Relaxed structures from a DFT study of Sn on Si's site next to interstitial N in Si (Fd-3m)

They can include metastable forms and reference structures, such as a clean host or a free molecule. Learned potentials proposed many of the starting structures, and made any amorphous part.

A periodic cell (NSi255Sn, charge +1), relaxed in r2SCAN:
257
Lattice="-10.8885 10.8885 10.8885 10.8885 -10.8885 10.8885 10.8885 10.8885 -10.8885" pbc="T T T"
Si 10.878 10.895 -10.873
Si 12.243 9.529 -6.816
Si 9.512 12.261 -6.815
Si 8.144 8.162 -5.468
Si 13.61 8.163 -5.466
Si 10.877 10.894 -5.465
Si 5.438 5.444 -5.439
Si 5.434 16.32 -5.413
Si 9.53 4.092 -4.079
Si 6.801 6.807 -4.084
Si 12.244 6.797 -4.118
Si 9.498 9.531 -4.127
Si 6.781 12.257 -4.107
Si 4.074 14.958 -4.058
Si 4.094 4.101 -4.044
Si 13.601 5.434 -2.756
Si 10.848 8.148 -2.795
Si 8.135 10.887 -2.765
Si 10.89 2.725 -2.719
Si 5.448 2.752 -2.665
Si 8.161 5.447 -2.721
Si 2.716 5.457 -2.701
Si 5.442 8.168 -2.721
Si 2.719 10.887 -2.721
Si 5.443 13.601 -2.711
Si 2.722 16.295 -2.665
Si 12.188 9.517 -1.464
Si 14.974 1.365 -1.366
Si 12.253 4.089 -1.367
Si 17.688 4.083 -1.375
Si 4.084 6.816 -1.35
Si 9.525 6.811 -1.373
Si 14.968 6.796 -1.414
Si 6.807 9.531 -1.367
Si 4.081 12.242 -1.355
Si 9.48 12.264 -1.427
Si 4.084 1.369 -1.332
Si 9.555 1.369 -1.327
Si 20.406 1.367 -1.345
Si 1.355 4.092 -1.345
Si 6.812 4.109 -1.328
Si 1.352 14.944 -1.327
Si 4.083 17.682 -1.331
Si 1.353 20.414 -1.332
Si 13.523 8.121 -0.119
Si 10.819 10.875 -0.11
Si 5.447 0.001 0.017
Si 10.906 -0.002 0.017
Si 16.324 0.003 0.003
Si 2.715 2.732 0.015
Si 8.172 2.729 0.013
Si 13.611 2.727 -0.005
Si 19.039 2.735 0.005
Si 10.885 5.449 -0.009
Si 16.306 5.444 -0.029
Si 5.445 5.465 0.019
Si 2.718 8.175 0.003
Si 8.174 8.172 -0.004
Si 5.448 10.886 0
Si 2.723 13.592 0.017
Si -0.007 16.327 0.013
Si 5.452 16.321 0.014
Si 2.72 19.051 0.017
Si 4.089 -1.367 1.37
Si 9.537 -1.366 1.368
Si 14.965 -1.362 1.36
Si 20.404 -1.36 1.367
Si 1.345 1.376 1.369
Si 6.81 1.365 1.369
Si 12.259 1.365 1.366
Si 17.682 1.367 1.361
Si 4.082 4.095 1.367
Si 9.532 4.091 1.365
Si 14.962 4.091 1.361
Si 1.354 6.816 1.361
Si 6.812 6.822 1.368
Si 12.243 6.806 1.362
Si 4.083 9.533 1.36
Si 9.536 9.542 1.352
Si 1.356 12.239 1.366
Si 6.812 12.247 1.358
Si 4.087 14.961 1.368
Si 1.356 17.688 1.369
Si 2.717 0.004 2.719
Si 8.168 -0.007 2.721
Si 13.61 0 2.722
Si 19.042 0.005 2.72
Si -0.028 2.749 2.718
Si 5.446 2.731 2.72
Si 10.879 2.712 2.719
Si 16.32 2.728 2.721
Si 13.568 5.416 2.729
Si 2.717 5.457 2.72
Si 8.173 5.456 2.722
Si -0.007 8.179 2.721
Si 5.447 8.181 2.72
Si 10.893 8.174 2.719
Si -2.694 10.93 2.729
Si 2.722 10.888 2.722
Si 8.174 10.887 2.721
Si 0.009 13.619 2.719
Si 5.452 13.602 2.724
Si 2.728 16.33 2.721
Si -0.009 19.053 2.72
Si 6.811 -1.372 4.075
Si 12.254 -1.365 4.081
Si 17.675 -1.36 4.071
Si 4.081 1.367 4.073
Si 9.526 1.353 4.076
Si 14.96 1.365 4.081
Si 1.349 4.098 4.073
Si 6.81 4.094 4.075
Si 12.221 4.062 4.094
Si 17.671 4.101 4.076
Si -1.379 6.828 4.076
Si 4.082 6.823 4.071
Si 9.531 6.813 4.091
Si 1.357 9.538 4.081
Si 6.809 9.533 4.085
Si 4.086 12.245 4.081
Si -1.341 12.277 4.094
Si -4.091 14.967 4.091
Si 1.368 14.972 4.076
Si -1.372 17.689 4.075
Si 14.833 6.723 4.202
Si -4.001 9.665 4.202
Si 12.198 9.389 4.271
Si 8.177 -2.735 5.43
Si 13.609 -2.725 5.446
Si 5.447 0 5.423
Si 10.893 -0.001 5.436
Si 16.316 0 5.433
Si -2.738 2.736 5.43
Si 2.716 2.733 5.423
Si 8.173 2.727 5.426
Si -0.014 5.46 5.43
Si 5.448 5.466 5.421
Si 2.721 8.182 5.433
Si 8.166 8.172 5.45
Si 5.447 10.889 5.446
Si 2.722 13.605 5.436
Si -0.006 16.325 5.426
Si 13.605 2.721 5.451
Si 10.882 5.442 5.46
Si -2.71 8.176 5.475
Si 0.001 10.894 5.451
Si 10.873 10.892 5.511
Si -2.72 13.616 5.46
Si 13.574 8.078 5.623
Si -5.356 10.925 5.623
Si 6.81 -4.089 6.788
Si 12.252 -4.096 6.797
Si 4.08 -1.358 6.776
Si 9.535 -1.367 6.786
Si 14.968 -1.362 6.806
Si 1.35 1.371 6.777
Si 6.813 1.365 6.77
Si 12.245 1.358 6.809
Si -1.375 4.096 6.786
Si 4.079 4.112 6.762
Si 9.518 4.08 6.809
Si -4.092 6.814 6.817
Si 1.352 6.829 6.781
Si 6.803 6.809 6.805
Si -1.348 9.536 6.831
Si 4.083 9.531 6.806
Si 9.509 9.516 6.845
Si 6.817 12.247 6.797
Si 1.364 12.253 6.809
Si 4.088 14.964 6.786
Si 12.198 6.744 6.923
Si -6.796 9.517 6.869
Si -4.023 12.301 6.924
Si 5.441 -2.719 8.131
Si 2.716 0.006 8.126
Si 8.176 0.009 8.132
Si -0.012 2.733 8.134
Si 5.462 2.762 8.094
Si 2.723 5.475 8.123
Si 10.88 -8.159 8.189
Si 8.165 -5.444 8.158
Si 10.89 -2.725 8.152
Si 10.885 2.72 8.169
Si -2.725 5.446 8.166
Si 8.163 5.449 8.168
Si -5.434 8.156 8.211
Si 0.009 8.167 8.178
Si 5.442 8.168 8.167
Si 10.858 8.162 8.223
Si -8.165 10.887 8.208
Si -2.685 10.888 8.224
Si 2.723 10.891 8.168
Si 8.153 10.894 8.187
Si 5.447 13.608 8.152
Si 4.093 1.422 9.424
Si 9.527 -4.078 9.514
Si 6.814 -1.358 9.474
Si 12.245 -1.364 9.523
Si 9.521 1.357 9.522
Si -4.082 4.083 9.53
Si 1.346 4.13 9.461
Si 6.799 4.085 9.516
Si -1.362 6.803 9.53
Si 4.079 6.803 9.522
Si 1.368 9.529 9.533
Si 6.794 9.526 9.538
Si 9.501 6.798 9.56
Si -4.072 9.527 9.557
Si 5.489 0.087 10.769
Si 2.735 2.791 10.778
Si 10.875 -5.429 10.894
Si 8.166 -2.697 10.86
Si 10.883 -0.001 10.883
Si -2.716 2.716 10.881
Si 8.161 2.725 10.879
Si 0.006 5.437 10.881
Si 5.438 5.436 10.885
Si -2.711 8.158 10.903
Si 2.724 8.162 10.888
Si 8.145 8.165 10.907
Si 3.767 -1.045 11.841
Si 1.432 1.29 11.989
Si 6.762 -4.041 12.167
Si 9.519 -1.353 12.25
Si -1.286 4.008 12.243
Si 4.068 4.074 12.24
Si 1.363 6.798 12.246
Si 9.488 -6.766 12.251
Si 6.804 1.367 12.25
Si 9.519 4.078 12.254
Si -4.051 6.773 12.257
Si 6.787 6.798 12.256
N 2.622 0.1 12.515
Si 8.105 -5.384 13.607
Sn 5.201 -2.48 13.646
Si 0.13 2.591 13.571
Si 5.436 2.717 13.608
Si -2.67 5.392 13.601
Si 2.723 5.436 13.609
Si 8.154 5.437 13.61
Si -5.426 8.147 13.606
Si 0.008 8.158 13.612
Si 5.429 8.162 13.609
Si 2.956 -0.234 14.157
Si -1.32 1.335 14.958
Si 1.387 4.042 14.958
Si -4.061 4.066 14.965
Si -6.795 6.798 14.963
Si -1.344 6.783 14.965
Si 4.077 6.801 14.974
Si 4.221 1.412 15.16
Si -2.693 2.706 16.32
Si -5.432 5.433 16.318
Si 0.016 5.415 16.32
Si 2.718 2.737 16.4
Si 1.363 1.358 17.74
Si -1.355 4.077 17.692

A periodic cell (NSi255Sn, net moment 1 μB), relaxed in r2SCAN:
257
Lattice="-10.8885 10.8885 10.8885 10.8885 -10.8885 10.8885 10.8885 10.8885 -10.8885" pbc="T T T"
Si 10.886 10.867 -10.869
Si 12.25 9.506 -6.82
Si 9.521 12.238 -6.813
Si 13.612 8.152 -5.454
Si 10.884 10.863 -5.47
Si 8.157 13.606 -5.461
Si 5.492 5.442 -5.355
Si 10.883 5.446 -5.445
Si 16.336 5.439 -5.438
Si 8.164 8.158 -5.434
Si 5.447 10.887 -5.428
Si 14.971 4.079 -4.081
Si 12.249 6.802 -4.083
Si 9.529 9.522 -4.084
Si 6.812 12.251 -4.08
Si 4.087 14.972 -4.081
Si 4.086 4.08 -4.04
Si 6.841 6.812 -4.022
Si 4.125 9.58 -3.973
Si 5.451 2.715 -2.696
Si 16.33 2.716 -2.717
Si 2.723 5.443 -2.687
Si 8.192 5.441 -2.685
Si 13.61 5.441 -2.721
Si 5.473 8.172 -2.668
Si 10.892 8.165 -2.719
Si 2.723 10.924 -2.668
Si 8.17 10.884 -2.72
Si 5.45 13.613 -2.717
Si 2.724 16.333 -2.721
Si 12.248 4.078 -1.366
Si 14.967 6.805 -1.357
Si 1.361 14.976 -1.357
Si 20.409 1.337 -1.329
Si 4.089 1.35 -1.342
Si 1.36 4.077 -1.335
Si 6.816 4.077 -1.342
Si 17.667 4.075 -1.329
Si 4.089 6.806 -1.335
Si 9.55 6.806 -1.339
Si 1.358 9.537 -1.336
Si 6.829 9.534 -1.329
Si 4.091 12.276 -1.329
Si 1.36 20.393 -1.339
Si 2.726 2.713 0.014
Si 8.18 2.71 0.006
Si 13.607 2.713 -0.004
Si 19.046 2.712 0.014
Si -0.005 5.443 0.014
Si 5.453 5.44 0.014
Si 10.905 5.44 0.01
Si 16.314 5.444 0.017
Si 2.722 8.171 0.014
Si 8.187 8.169 0.019
Si -0.01 10.899 0.011
Si 5.454 10.897 0.014
Si 2.721 13.629 0.017
Si 2.726 19.038 0.01
Si 1.361 1.349 1.367
Si 6.828 1.338 1.366
Si 12.254 1.347 1.36
Si 17.686 1.348 1.365
Si -1.367 4.079 1.368
Si 4.088 4.078 1.369
Si 9.54 4.075 1.363
Si 14.96 4.077 1.366
Si 1.348 6.818 1.368
Si 6.817 6.805 1.367
Si 12.262 6.806 1.363
Si 4.087 9.533 1.368
Si 9.544 9.536 1.368
Si 1.356 12.259 1.366
Si 6.818 12.257 1.365
Si 4.089 14.983 1.366
Si 1.359 17.681 1.363
Si -1.37 20.399 1.368
Si 2.727 -0.014 2.72
Si 8.204 -0.038 2.71
Si 13.647 0.018 2.727
Si 19.044 -0.015 2.726
Si -0.004 2.713 2.721
Si 5.458 2.708 2.715
Si 10.901 2.712 2.722
Si 16.339 2.728 2.72
Si 2.719 5.447 2.718
Si 8.18 5.439 2.72
Si 13.612 5.443 2.726
Si -0.025 8.191 2.717
Si 5.453 8.17 2.721
Si 10.905 8.172 2.719
Si 2.715 10.891 2.72
Si 8.181 10.899 2.726
Si -0.01 13.619 2.722
Si 5.438 13.604 2.72
Si 2.723 16.331 2.726
Si -0.006 19.038 2.719
Si 6.827 -1.382 4.076
Si 17.683 -1.375 4.092
Si 4.095 1.347 4.072
Si 9.548 1.339 4.076
Si 14.996 1.374 4.089
Si 1.361 4.078 4.073
Si 6.819 4.071 4.072
Si 12.259 4.076 4.083
Si -1.368 6.816 4.075
Si 4.088 6.805 4.073
Si 9.548 6.804 4.069
Si 1.35 9.534 4.075
Si 6.817 9.534 4.076
Si -1.383 12.266 4.077
Si 4.077 12.25 4.074
Si 6.792 14.947 4.089
Si 1.357 14.975 4.082
Si -1.369 17.689 4.085
Si 4.089 17.684 4.083
Si 12.381 -1.306 4.183
Si 15.056 -3.988 4.289
Si 5.459 -0.017 5.429
Si 2.728 2.71 5.422
Si 8.183 2.707 5.429
Si -0.004 5.445 5.425
Si 5.455 5.438 5.422
Si 10.903 5.442 5.435
Si 16.327 5.444 5.436
Si -2.734 8.179 5.429
Si 2.721 8.17 5.425
Si 8.191 8.17 5.419
Si -0.013 10.9 5.429
Si 5.448 10.897 5.427
Si -2.751 13.625 5.431
Si 2.722 13.616 5.436
Si 8.168 -2.74 5.462
Si 10.906 -0.002 5.462
Si 13.616 2.718 5.45
Si 8.167 13.608 5.461
Si 10.821 -5.495 5.598
Si 13.661 -2.655 5.598
Si 6.799 -4.089 6.825
Si 4.09 -1.38 6.785
Si 9.538 -1.372 6.811
Si 1.364 1.33 6.758
Si 6.817 1.349 6.787
Si 12.254 1.367 6.825
Si -1.372 4.08 6.772
Si 4.091 4.075 6.776
Si 9.546 4.076 6.785
Si -4.094 6.811 6.786
Si 1.362 6.804 6.779
Si 6.836 6.802 6.758
Si 12.252 6.805 6.806
Si -1.368 9.534 6.788
Si 4.086 9.538 6.772
Si 9.532 9.525 6.805
Si 6.803 12.243 6.808
Si -4.09 12.256 6.805
Si 1.355 12.26 6.786
Si -1.374 14.978 6.796
Si 9.474 -6.847 6.915
Si 12.247 -4.081 6.853
Si 2.721 -0.024 8.128
Si -0.018 2.678 8.089
Si 5.453 2.713 8.135
Si -2.734 5.442 8.134
Si 2.728 5.438 8.127
Si 8.19 5.445 8.128
Si -5.452 8.171 8.148
Si -0.001 8.167 8.132
Si 5.488 8.184 8.089
Si 2.724 10.9 8.134
Si -0.005 13.618 8.148
Si 10.883 -8.195 8.221
Si 8.13 -5.445 8.221
Si 5.438 -2.722 8.174
Si 10.884 -2.718 8.198
Si 8.17 -0.004 8.162
Si 10.888 2.728 8.174
Si 10.889 8.162 8.169
Si -8.164 10.862 8.203
Si -2.723 10.889 8.159
Si 8.17 10.885 8.168
Si 1.343 4.019 9.417
Si 4.147 6.823 9.418
Si 1.366 -1.357 9.523
Si 6.804 -1.355 9.53
Si 4.092 1.327 9.47
Si -1.355 1.36 9.516
Si 9.521 1.362 9.53
Si -4.073 4.087 9.525
Si 6.839 4.074 9.47
Si -6.8 6.806 9.523
Si -1.376 6.81 9.476
Si 9.523 6.8 9.523
Si -4.088 9.52 9.511
Si 1.356 9.542 9.476
Si 6.806 9.52 9.516
Si 4.079 12.239 9.525
Si -1.355 12.254 9.511
Si 9.518 -4.081 9.552
Si -0.036 5.367 10.749
Si 2.799 8.202 10.749
Si 2.703 2.67 10.786
Si 5.496 5.463 10.786
Si 2.723 -2.718 10.887
Si 8.155 -2.712 10.899
Si 0.007 0.01 10.886
Si 5.436 0.013 10.883
Si -2.707 2.724 10.885
Si 8.153 2.73 10.883
Si -5.435 5.447 10.885
Si 10.884 5.443 10.887
Si -2.725 8.157 10.861
Si 8.156 8.159 10.886
Si -5.432 10.875 10.895
Si 0.009 10.891 10.861
Si 5.442 10.873 10.885
Si 1.637 6.529 11.851
Si 3.965 4.201 12.013
Si 4.08 -1.351 12.246
Si 1.374 1.375 12.242
Si -1.342 4.087 12.247
Si 9.517 4.086 12.246
Si -4.069 6.8 12.248
Si 6.791 6.792 12.242
Si -1.343 9.509 12.182
Si 4.079 9.508 12.247
Si 6.795 -4.078 12.255
Si 9.488 -1.322 12.257
Si 6.713 1.453 12.251
Si -6.797 9.514 12.251
N 2.779 5.387 12.54
Si 8.163 -5.438 13.608
Si 5.436 -2.712 13.611
Si 2.721 0.011 13.609
Si 8.105 0.061 13.601
Si 0.02 2.736 13.618
Si 5.288 2.878 13.574
Si -2.741 5.408 13.616
Si 8.154 5.445 13.609
Sn 0.242 7.924 13.584
Si 5.43 8.146 13.618
Si -5.434 8.154 13.61
Si 2.476 5.69 14.216
Si 6.804 -6.799 14.963
Si 4.079 -4.079 14.97
Si 1.366 -1.353 14.973
Si 6.789 -1.339 14.966
Si -1.347 1.372 14.98
Si 4.059 1.401 14.962
Si 6.765 4.107 14.962
Si -1.416 6.673 15.071
Si 1.266 3.999 15.178
Si 2.72 -2.718 16.332
Si 0.008 0.002 16.343
Si 5.43 0.029 16.32
Si 2.724 2.674 16.422
Si 4.076 -1.348 17.685
Si 1.354 1.325 17.755

A periodic cell (NSi255Sn, charge -1), relaxed in r2SCAN:
257
Lattice="-10.8885 10.8885 10.8885 10.8885 -10.8885 10.8885 10.8885 10.8885 -10.8885" pbc="T T T"
Si 10.879 10.892 -10.876
Si 12.244 9.526 -6.815
Si 9.513 12.26 -6.815
Si 8.144 8.165 -5.465
Si 13.613 8.16 -5.465
Si 10.878 10.893 -5.464
Si 8.149 13.624 -5.46
Si 5.435 5.444 -5.426
Si 5.433 16.324 -5.416
Si 9.524 4.086 -4.081
Si 6.801 6.81 -4.081
Si 12.245 6.788 -4.123
Si 9.498 9.532 -4.124
Si 6.777 12.258 -4.109
Si 4.075 14.963 -4.057
Si 4.098 4.134 -3.991
Si 10.85 8.139 -2.803
Si 8.132 10.894 -2.766
Si 5.456 2.749 -2.662
Si 10.889 2.729 -2.715
Si 8.163 5.448 -2.718
Si 13.608 5.443 -2.744
Si 2.716 5.483 -2.674
Si 5.444 8.173 -2.716
Si 2.72 10.889 -2.72
Si 5.444 13.607 -2.708
Si 2.715 16.306 -2.672
Si 12.19 9.497 -1.477
Si 14.974 1.366 -1.368
Si 12.251 4.097 -1.361
Si 17.687 4.08 -1.38
Si 9.528 6.812 -1.371
Si 6.81 9.536 -1.363
Si 4.084 12.243 -1.354
Si 9.471 12.274 -1.429
Si 4.084 1.365 -1.336
Si 9.55 1.369 -1.33
Si 20.405 1.369 -1.344
Si 1.352 4.093 -1.344
Si 6.817 4.103 -1.325
Si 4.083 6.835 -1.332
Si 1.352 14.948 -1.33
Si 4.086 17.682 -1.334
Si 1.356 20.414 -1.336
Si 10.809 10.857 -0.158
Si 13.544 8.171 -0.097
Si 5.448 0 0.016
Si 10.903 -0.002 0.016
Si 16.308 0.002 0.017
Si 2.718 2.731 0.013
Si 8.179 2.733 0.02
Si 13.613 2.731 -0.006
Si 16.319 5.444 -0.032
Si 5.448 5.466 0.019
Si 10.893 5.464 0.004
Si 2.719 8.19 0.017
Si 8.181 8.178 0
Si 5.454 10.895 0.005
Si 2.723 13.595 0.016
Si -0.012 16.319 0.02
Si 2.721 19.05 0.016
Si 4.089 -1.368 1.371
Si 14.952 -1.366 1.37
Si 20.403 -1.362 1.367
Si 1.35 1.371 1.368
Si 6.812 1.364 1.369
Si 12.259 1.367 1.363
Si 17.678 1.369 1.363
Si 4.083 4.095 1.367
Si 9.537 4.099 1.371
Si 14.964 4.099 1.359
Si 1.352 6.82 1.363
Si 6.816 6.824 1.367
Si 12.252 6.837 1.363
Si 4.087 9.546 1.37
Si 9.548 9.546 1.353
Si 1.354 12.239 1.363
Si 6.826 12.253 1.358
Si 4.091 14.961 1.367
Si 1.357 17.686 1.369
Si 2.719 0.002 2.718
Si 8.17 -0.009 2.721
Si 13.601 0 2.729
Si 19.04 0.005 2.72
Si -0.02 2.741 2.717
Si 5.448 2.731 2.722
Si 10.886 2.717 2.72
Si 16.317 2.733 2.722
Si 13.574 5.432 2.727
Si 2.717 5.458 2.72
Si 8.178 5.465 2.73
Si -0.012 8.181 2.722
Si 5.452 8.183 2.722
Si 10.913 8.202 2.744
Si -2.711 10.924 2.727
Si 2.721 10.897 2.729
Si 8.183 10.893 2.724
Si 0.004 13.613 2.72
Si 5.46 13.604 2.724
Si 2.73 16.328 2.721
Si -0.01 19.05 2.722
Si 6.813 -1.375 4.075
Si 12.246 -1.369 4.085
Si 17.672 -1.361 4.07
Si 4.083 1.365 4.074
Si 9.532 1.355 4.072
Si 14.955 1.368 4.081
Si 1.35 4.096 4.074
Si 6.812 4.096 4.076
Si 12.227 4.074 4.089
Si -1.381 6.825 4.078
Si 4.082 6.826 4.07
Si 9.54 6.83 4.092
Si 1.353 9.543 4.081
Si 6.818 9.533 4.085
Si -1.353 12.271 4.089
Si 4.09 12.252 4.085
Si 1.367 14.966 4.073
Si -1.375 17.686 4.076
Si 14.86 6.737 4.184
Si -4.016 9.638 4.184
Si 12.198 9.449 4.283
Si 8.179 -2.741 5.429
Si 13.61 -2.731 5.443
Si 5.45 -0.004 5.423
Si 10.889 -0.002 5.441
Si 16.312 0.002 5.431
Si 2.716 2.731 5.424
Si 8.18 2.728 5.424
Si -0.014 5.46 5.429
Si 5.444 5.466 5.423
Si 2.719 8.186 5.431
Si 5.452 10.888 5.443
Si 2.723 13.609 5.442
Si -0.007 16.318 5.424
Si 13.603 2.728 5.452
Si 10.886 5.453 5.459
Si -2.715 8.176 5.472
Si 8.166 8.174 5.463
Si -0.007 10.895 5.452
Si -2.732 13.612 5.459
Si 13.582 8.104 5.573
Si 10.837 10.843 5.561
Si -5.383 10.916 5.573
Si 6.81 -4.089 6.792
Si 12.251 -4.105 6.788
Si 4.08 -1.359 6.78
Si 9.528 -1.368 6.793
Si 14.966 -1.363 6.805
Si 1.35 1.371 6.779
Si 6.822 1.364 6.766
Si 12.243 1.361 6.809
Si -1.376 4.097 6.785
Si 4.077 4.112 6.765
Si 9.523 4.085 6.807
Si -4.091 6.812 6.82
Si 1.351 6.833 6.779
Si 6.8 6.808 6.807
Si -1.354 9.534 6.832
Si 4.084 9.532 6.805
Si 6.826 12.247 6.788
Si 1.36 12.255 6.809
Si 4.089 14.97 6.793
Si 12.216 6.769 6.898
Si -6.799 9.519 6.852
Si 9.475 9.511 6.898
Si -4.048 12.282 6.898
Si 5.442 -2.721 8.139
Si 10.895 -2.731 8.144
Si 2.715 0.006 8.128
Si 8.166 0.002 8.145
Si -0.013 2.734 8.133
Si 5.471 2.759 8.085
Si 2.715 5.477 8.123
Si 5.452 13.603 8.144
Si 10.886 -8.165 8.183
Si 8.171 -5.45 8.152
Si 10.88 2.721 8.173
Si -2.725 5.446 8.172
Si 8.162 5.446 8.171
Si -5.441 8.162 8.202
Si 0.003 8.165 8.18
Si 5.436 8.166 8.173
Si 10.86 8.153 8.227
Si -8.169 10.89 8.197
Si -2.696 10.894 8.216
Si 2.721 10.89 8.168
Si 8.127 10.893 8.214
Si 4.113 1.419 9.412
Si 4.076 -4.076 9.496
Si 9.53 -4.078 9.508
Si 6.797 -1.355 9.496
Si 12.243 -1.364 9.521
Si 9.512 1.359 9.527
Si -4.071 4.074 9.541
Si 1.336 4.138 9.459
Si 6.798 4.081 9.518
Si -1.353 6.792 9.541
Si 4.074 6.8 9.526
Si 1.366 9.526 9.534
Si 9.506 6.792 9.563
Si -4.073 9.524 9.554
Si 6.774 9.527 9.557
Si 2.752 2.8 10.731
Si 5.439 0.065 10.791
Si 8.152 -8.154 10.894
Si 10.875 -5.431 10.894
Si 8.166 -2.709 10.856
Si 10.878 -0.004 10.883
Si -2.69 2.737 10.906
Si 8.145 2.716 10.892
Si -5.432 5.434 10.9
Si -0.016 5.411 10.906
Si 5.431 5.428 10.888
Si -2.713 8.153 10.9
Si 2.715 8.156 10.893
Si 8.144 8.161 10.908
Si 1.466 1.255 11.873
Si 3.773 -1.052 11.985
Si 6.781 -4.059 12.179
Si 9.511 -1.354 12.248
Si 4.063 4.062 12.242
Si 1.356 6.783 12.246
Si 9.498 -6.776 12.256
Si 6.773 1.358 12.252
Si -1.225 3.946 12.317
Si 9.51 4.072 12.259
Si -4.048 6.769 12.263
Si 6.785 6.793 12.256
Si -1.351 9.518 12.256
N 2.611 0.11 12.558
Si 8.121 -5.4 13.6
Sn 5.23 -2.509 13.583
Si 0.326 2.395 13.634
Si 5.407 2.697 13.632
Si -2.658 5.379 13.581
Si 2.717 5.427 13.613
Si 8.144 5.431 13.619
Si -5.425 8.146 13.602
Si 0.005 8.149 13.613
Si 5.426 8.158 13.611
Si 2.283 0.438 14.253
Si 6.785 -6.787 14.966
Si -1.289 1.302 14.974
Si 1.419 4.01 14.974
Si -4.051 4.072 14.961
Si 6.779 4.069 14.98
Si -6.792 6.797 14.963
Si -1.351 6.772 14.961
Si 4.077 6.792 14.973
Si 4.161 1.411 15.172
Si -2.678 2.699 16.299
Si -5.427 5.431 16.317
Si 0.022 5.399 16.299
Si 2.766 2.772 16.449
Si 1.362 1.359 17.724
Si -1.35 4.072 17.683
